Relaxed surfaces of Ag2SbTaO6 (Imma)

Miller indices refer to the conventional cell with roughly a = 7.3 Å, b = 7.3 Å, c = 10.3 Å. A slab's termination, or an adsorbate's site, needn't be the most stable one. Unless it was free, the lattice is the bulk crystal's, which may come from another functional.

A (301) slab (20 Ag, 60 O, 10 Sb and 10 Ta atoms), relaxed in r2SCAN with the first 39 atoms held:
100
Lattice="7.3167 0 0 3.6584 15.9788 0 0 0 26.4331" pbc="T T F"
Sb 3.658 5.887 11.101
Sb 7.317 5.887 11.101
Ta 5.488 13.876 11.101
Ag 9.146 13.876 11.101
O 5.488 6.67 11.286
O 9.146 9.058 11.848
O 4.066 15.065 11.788
O 6.909 15.065 11.788
O 4.066 4.314 12.207
O 6.909 4.314 12.207
Ag 1.829 2.943 12.29
Ta 5.488 2.943 12.29
Ag 3.658 10.933 12.29
Ag 7.317 10.933 12.29
O 4.066 1.572 12.374
O 6.909 1.572 12.374
O 5.488 12.808 12.732
O 3.251 6.8 12.792
O 7.724 6.8 12.792
O 9.146 15.196 13.295
Sb 0 0 13.479
Sb 3.658 0 13.479
Ta 1.829 7.989 13.479
Ag 5.488 7.989 13.479
O 1.829 0.783 13.664
O 5.488 3.171 14.227
O 3.251 9.179 14.166
O 7.724 9.179 14.166
O 4.066 14.406 14.585
O 6.909 14.406 14.585
Ag 3.658 5.046 14.668
Ag 7.317 5.046 14.668
Ta 5.488 13.035 14.668
Ag 9.146 13.035 14.668
O 4.066 11.665 14.752
O 6.909 11.665 14.752
O 1.829 6.921 15.11
O 4.066 0.913 15.171
O 6.909 0.913 15.171
O 4.025 15.297 6.698
O 6.95 15.297 6.698
Ag 9.146 14.825 6.933
Ag 3.709 1.284 7.107
Ag 7.266 1.284 7.107
O 4.138 12.783 7.294
O 6.838 12.783 7.294
Ta 5.488 14.301 7.369
O 4.016 3.264 7.553
O 6.959 3.264 7.553
Ag 1.829 3.536 7.721
Ag 3.199 6.251 7.815
Ag 7.776 6.251 7.815
O 1.829 7.961 7.89
Ta 5.488 3.718 8.742
O 9.146 12.473 8.678
Sb 3.686 11.775 8.833
Sb 7.29 11.775 8.833
O 5.488 10.953 8.909
O 5.488 14.515 9.204
O 3.167 10.05 9.345
O 7.808 10.05 9.345
O 4.174 5.065 9.367
O 6.801 5.065 9.367
Ta 9.146 8.65 9.68
O 3.329 7.529 10.122
O 7.647 7.529 10.122
O 5.488 2.687 10.226
Ag 5.488 8.889 10.253
O 3.942 12.623 10.54
O 7.033 12.623 10.54
O 1.829 5.163 10.845
Ag 1.829 2.127 15.664
O 5.488 9.309 15.673
Sb 3.664 10.109 15.894
Sb 7.311 10.109 15.894
Ta 5.488 1.844 16.027
O 9.146 10.857 16.06
Ag 5.488 7.112 16.285
O 5.488 13.417 16.587
O 3.589 5.822 16.731
O 7.386 5.822 16.731
O 4.031 3.066 16.807
O 6.944 3.066 16.807
Ta 1.829 7.202 16.99
O 3.196 8.495 16.986
O 7.779 8.495 16.986
O 5.488 0.589 17.48
O 4.123 11.078 17.528
O 6.852 11.078 17.528
Sb 3.588 4.446 18.07
Sb 7.387 4.446 18.07
Ag 9.146 12.293 18.053
Ta 5.488 12.458 18.121
Ag 7.814 14.976 18.059
Ag 10.478 14.976 18.059
O 1.829 3.473 18.351
O 1.829 6.015 18.56
O 5.488 4.658 18.822
O 4.016 13.315 18.985
O 6.959 13.315 18.985

A (010) slab (12 Ag, 36 O, 6 Sb and 6 Ta atoms), relaxed in r2SCAN with the first 24 atoms held:
60
Lattice="7.3303 0 0 0 10.3685 0 0 0 26.6897" pbc="T T F"
Sb 0 0 11.516
Ag 3.665 0 11.516
Ag 0 5.184 11.516
Sb 3.665 5.184 11.516
O 1.437 1.277 11.923
O 5.894 1.277 11.923
O 2.228 3.907 11.923
O 5.102 3.907 11.923
O 3.665 1.926 13.345
Ta 1.833 2.592 13.345
Ta 5.498 2.592 13.345
O 0 3.258 13.345
O 3.665 5.989 13.345
Ag 1.833 7.776 13.345
Ag 5.498 7.776 13.345
O 0 9.564 13.345
O 1.437 1.277 14.767
O 5.894 1.277 14.767
O 2.228 3.907 14.767
O 5.102 3.907 14.767
Sb 0 0 15.174
Ag 3.665 0 15.174
Ag 0 5.184 15.174
Sb 3.665 5.184 15.174
O 1.505 1.331 7.51
O 5.825 1.331 7.51
Ag 3.665 0.926 7.593
Sb 0 0.223 8.012
O 1.317 9.068 8.297
O 6.013 9.068 8.297
Ag 2.242 2.791 9.227
Ag 5.089 2.791 9.227
O 3.665 7.796 9.183
O 0 7.008 9.497
O 3.665 4.448 9.669
Ta 1.777 7.832 9.668
Ta 5.554 7.832 9.668
O 0 0.842 9.795
O 2.194 6.489 11.069
O 5.136 6.489 11.069
O 1.483 9.069 11.066
O 5.848 9.069 11.066
O 2.194 6.489 15.621
O 5.136 6.489 15.621
O 1.483 9.069 15.624
O 5.848 9.069 15.624
O 0 0.842 16.894
O 3.665 4.448 17.021
Ta 1.777 7.832 17.021
Ta 5.554 7.832 17.021
O 0 7.008 17.193
Ag 2.242 2.791 17.462
Ag 5.089 2.791 17.462
O 3.665 7.796 17.506
O 1.317 9.068 18.392
O 6.013 9.068 18.392
Sb 0 0.223 18.678
Ag 3.665 0.926 19.097
O 1.505 1.331 19.18
O 5.825 1.331 19.18

A (011) slab (16 Ag, 48 O, 8 Sb and 8 Ta atoms), relaxed in r2SCAN with the first 34 atoms held:
80
Lattice="7.3276 0 0 0.0054 12.6949 0 0 0 26.8946" pbc="T T F"
Ta 1.822 1.064 11.508
Ag 5.486 1.064 11.508
Ta 3.656 4.237 11.508
Sb 7.319 4.237 11.508
Ag 1.825 7.411 11.508
Ta 5.489 7.411 11.508
Sb 3.658 10.585 11.508
Ta 7.322 10.585 11.508
O 5.494 3.633 11.912
O 4.101 6.096 11.892
O 6.931 6.121 11.912
O 1.833 9.98 11.912
O 0.44 12.444 11.892
O 3.27 12.468 11.912
O 1.8 1.534 13.428
O 3.237 4.022 13.428
O 5.466 7.881 13.428
O 6.904 10.369 13.428
O 0.336 4.039 13.466
O 4.002 10.386 13.466
Ag 3.649 0.009 14.497
Ag 7.313 0.009 14.497
Sb 1.818 3.182 14.497
Ag 5.482 3.182 14.497
Ag 3.652 6.356 14.497
Ag 7.315 6.356 14.497
Ag 1.821 9.53 14.497
Sb 5.485 9.53 14.497
O 3.301 2.326 15.528
O 6.967 8.673 15.528
O 0.4 2.343 15.566
O 1.837 4.831 15.566
O 4.066 8.69 15.566
O 5.503 11.178 15.566
O 1.175 12.174 7.078
Ag 7.148 0.998 7.794
O 1.794 9.288 8.026
O 5.568 2.356 8.255
Sb 5.546 4.334 8.326
Sb 1.778 11.209 8.569
Ag 0.059 8.16 8.769
Ag 3.518 8.151 8.808
Ag 3.815 1.342 8.893
Ag 5.474 11.847 8.853
Ag 1.749 5.91 9.083
O 5.487 7.283 9.519
O 3.476 10.813 9.478
O 1.973 0.348 9.578
O 4.031 4.481 9.554
O 7.062 4.571 9.55
O 0.17 10.879 9.553
O 0.413 2.36 11.128
O 3.19 2.389 11.157
O 1.824 4.855 11.167
O 4.011 8.711 11.22
O 5.478 11.183 11.179
O 6.925 8.731 11.265
O 5.521 2.853 16.778
O 3.41 6.599 17.006
O 3.975 0.217 17.062
O 1.89 9.235 17.071
Ag 1.799 11.794 17.329
O 6.79 0.369 17.411
Ta 2.009 5.337 17.358
Sb 0.072 8.628 17.418
Ta 5.475 11.662 17.367
Sb 3.75 2.188 17.466
Ta 7.321 2.306 17.567
Ag 5.656 5.453 17.561
O 0.681 6.779 17.553
Ta 3.728 8.501 17.76
O 1.862 1.72 17.94
O 0.529 4.142 17.913
O 6.999 10.478 17.897
O 3.305 4.079 17.965
O 5.676 7.965 17.999
O 4.281 10.391 18.094
O 4.837 1.7 19.148
O 6.138 2.263 19.137
O 3.02 7.979 19.267

A (013) slab (16 Ag, 48 O, 8 Sb and 8 Ta atoms), relaxed in r2SCAN with the first 31 atoms held:
80
Lattice="7.3303 0 0 -3.6651 12.138 0 0 0 26.6737" pbc="T T F"
O -2.228 9.007 11.043
O 2.228 9.007 11.043
O 0 3.045 11.77
O 2.228 4.609 11.79
O 5.102 4.609 11.79
O 3.665 6.832 12.318
Ta 1.833 2.761 12.372
Ta 5.498 2.761 12.372
Ag 0 8.83 12.372
Sb 3.665 8.83 12.372
O 3.665 10.828 12.425
O 1.437 0.914 12.953
O 5.894 0.914 12.953
O 3.665 2.477 12.974
O -2.228 8.653 13.7
O 2.228 8.653 13.7
Sb 0 0 13.934
Ag 3.665 0 13.934
Ag -1.833 6.069 13.934
Ag 1.833 6.069 13.934
O 1.437 3.485 14.168
O 5.894 3.485 14.168
O 0 9.661 14.895
O -2.228 11.224 14.915
O 2.228 11.224 14.915
O 0 1.31 15.443
Sb 0 3.308 15.497
Ag 3.665 3.308 15.497
Ta -1.833 9.377 15.497
Ta 1.833 9.377 15.497
O 0 5.305 15.55
Sb 0 11.078 7.592
O -1.478 6.929 7.697
O 1.478 6.929 7.697
O 2.108 2.743 7.976
O 5.222 2.743 7.976
Ag 1.768 4.881 7.951
Ag 5.562 4.881 7.951
Ag 0 2.597 8.406
O -1.497 10.085 8.378
O 1.497 10.085 8.378
O 3.665 8.511 8.693
Ag 3.665 10.871 8.943
O 3.665 0.307 9.013
Ta -1.8 8.131 9.091
Ta 1.8 8.131 9.091
Sb 3.665 2.315 9.219
O 3.665 4.344 9.315
O 0 8.252 9.793
O 2.168 6.488 10.063
O 5.163 6.488 10.063
Ag 0 5.162 10.436
O 2.307 2.033 10.611
O 5.023 2.033 10.611
Sb 3.665 5.547 10.888
Ag -1.669 11.433 11.01
Ag 1.669 11.433 11.01
O 3.665 9.129 16.058
O -1.347 7.641 16.208
O 1.347 7.641 16.208
O 1.483 3.144 16.843
O 5.847 3.144 16.843
Sb 0 6.528 17.15
Ag 3.665 6.43 17.168
Ag 3.665 11.916 17.209
O -1.502 10.235 17.378
O 1.502 10.235 17.378
O -1.586 5.67 17.936
O 1.586 5.67 17.936
Sb 0 9.674 18.374
Ta 1.756 3.722 18.619
Ta 5.574 3.722 18.619
O 0 7.834 18.714
O 3.665 4.104 18.879
O 0 4.119 19.317
O 1.735 2.074 19.404
O 5.595 2.074 19.404
Ag 2.305 0.179 19.678
Ag 5.025 0.179 19.678
O 0 10.642 19.988

A (112) slab (12 Ag, 36 O, 6 Sb and 6 Ta atoms), relaxed in r2SCAN with the first 20 atoms held:
60
Lattice="7.3276 0 0 -0.0135 10.357 0 0 0 24.5245" pbc="T T F"
O 4.096 9.061 11.114
O 6.926 9.052 11.144
O 0.344 1.293 11.212
O 3.245 1.284 11.171
Sb 1.826 2.587 11.559
Ag 5.49 2.587 11.559
Ag 1.82 7.765 11.559
Ta 5.484 7.765 11.559
O 0.408 3.89 11.947
O 3.309 3.881 11.907
O 4.041 6.479 11.975
O 6.871 6.47 12.005
O 1.845 1.858 13.384
O 5.478 4.447 13.411
Sb 3.653 5.174 13.391
Ta 7.317 5.174 13.391
O 1.828 5.9 13.372
O 5.461 8.49 13.399
Ag 3.646 10.352 13.391
Ag 7.31 10.352 13.391
O 6.197 6.942 6.537
O 1.324 3.721 6.742
Ag 0.221 5.43 6.812
O 3.6 6.722 7.929
Ag 1.689 7.748 8.048
Sb 5.36 7.789 7.971
Ta 2 2.731 8.124
O 3.887 3.516 8.134
O 4.191 9.255 8.144
O 3.067 1.151 8.241
Ag 5.766 2.572 8.258
O 7.001 8.919 8.329
O 0.395 1.479 8.376
Ag 4.397 5.178 9.109
Sb 0.033 0.001 9.707
Ta 3.667 0.022 9.687
O 5.516 0.683 9.727
O 5.547 6.901 9.695
O 1.704 3.457 9.782
O 1.831 9.592 9.752
Ag 5.381 2.431 14.582
O 0.285 3.689 14.702
Ag 1.843 7.909 14.724
O 3.26 3.879 14.751
O 7.011 6.517 14.779
O 3.97 6.564 14.774
Sb 5.531 7.697 15.261
Ta 1.789 2.789 15.422
O 7.003 9.115 15.55
O 4.077 9.027 15.745
O 3.573 1.596 15.765
O 0.836 1.226 16.137
Ta 4.077 0.189 16.885
O 1.769 3.991 16.881
Ag 3.626 5.412 16.903
Ag 0.014 5.408 16.992
O 5.534 6.786 16.991
Sb 0.266 10.081 17.24
O 5.791 0.49 17.604
O 2.791 10.347 18.091

A (211) slab (16 Ag, 48 O, 8 Sb and 8 Ta atoms), relaxed in r2SCAN with the first 29 atoms held:
80
Lattice="7.3276 0 0 -3.6448 12.1441 0 0 0 27.3779" pbc="T T F"
O 0.023 7.983 11.671
O 2.192 6.381 11.799
O 5.093 6.421 11.789
O 3.693 4.175 12.211
Ag 0.007 2.202 12.338
Ta 3.671 2.202 12.338
Ta -1.816 8.274 12.338
Sb 1.848 8.274 12.338
O 3.648 0.229 12.464
O -1.397 10.127 12.886
O 1.504 10.167 12.876
O 3.674 8.565 13.004
O 5.058 2.35 13.699
O 2.228 2.373 13.679
Ag 1.844 4.96 13.9
Ag 5.508 4.96 13.9
Sb 0.022 11.032 13.9
Ag 3.685 11.032 13.9
O 1.46 7.547 14.121
O -1.37 7.571 14.101
O 0.015 1.355 14.796
O -1.461 11.897 14.924
O 1.44 11.938 14.914
O 0.04 9.691 15.336
Sb 1.84 1.646 15.462
Ta 5.504 1.646 15.462
Ta 0.018 7.718 15.462
Ag 3.681 7.718 15.462
O -0.005 5.745 15.589
O 1.505 4.143 7.424
Sb 0.044 0.009 7.703
Ag 1.582 6.345 7.825
O 2.129 8.602 7.938
O -2.082 8.787 7.993
Ag 0.037 8.826 8.07
O 1.57 1.116 8.225
O 3.892 2.793 8.396
O 5.833 0.983 8.525
Ag -1.272 6.527 8.595
Ta 1.947 3.057 8.794
Ta 3.683 8.794 9.112
Ag 3.54 0.235 9.23
O 3.781 10.948 9.236
O 3.724 6.832 9.342
Sb 5.548 2.752 9.386
O 0.094 3.037 9.584
O 5.289 4.655 9.824
O 2.266 4.602 9.909
O -2.376 8.925 10.64
O 2.33 9.017 10.594
O 2.62 2.039 10.727
Sb 3.684 5.538 10.81
Ag 0.133 5.593 10.869
Ag 2.079 11.436 10.969
O 5.367 1.979 11.127
Ag -2.119 11.526 11.082
O 1.548 3.59 15.871
O 3.694 1.91 16.053
O 6.15 3.232 16.452
O 1.677 7.85 16.656
Ag 1.977 10.444 16.667
O -1.28 7.919 16.947
O 6.029 0.533 17.093
Sb 0.311 4.451 17.121
O 1.362 1.15 17.33
O 1.83 5.508 17.846
O -1.069 5.44 18.283
O 2.833 9.267 18.318
Ag 3.212 1.57 18.403
Ta 2.191 7.33 18.391
Ta 6.877 1.483 18.503
Ag 4.34 4.137 18.498
O 0.424 3.219 18.645
Sb -1.398 7.3 18.749
O 3.999 6.743 18.883
O 5.159 2.111 19.098
O 0.558 7.473 19.308
Ag -3.068 10.318 19.492
O 0.038 0.178 19.689
O -1.735 8.803 19.838
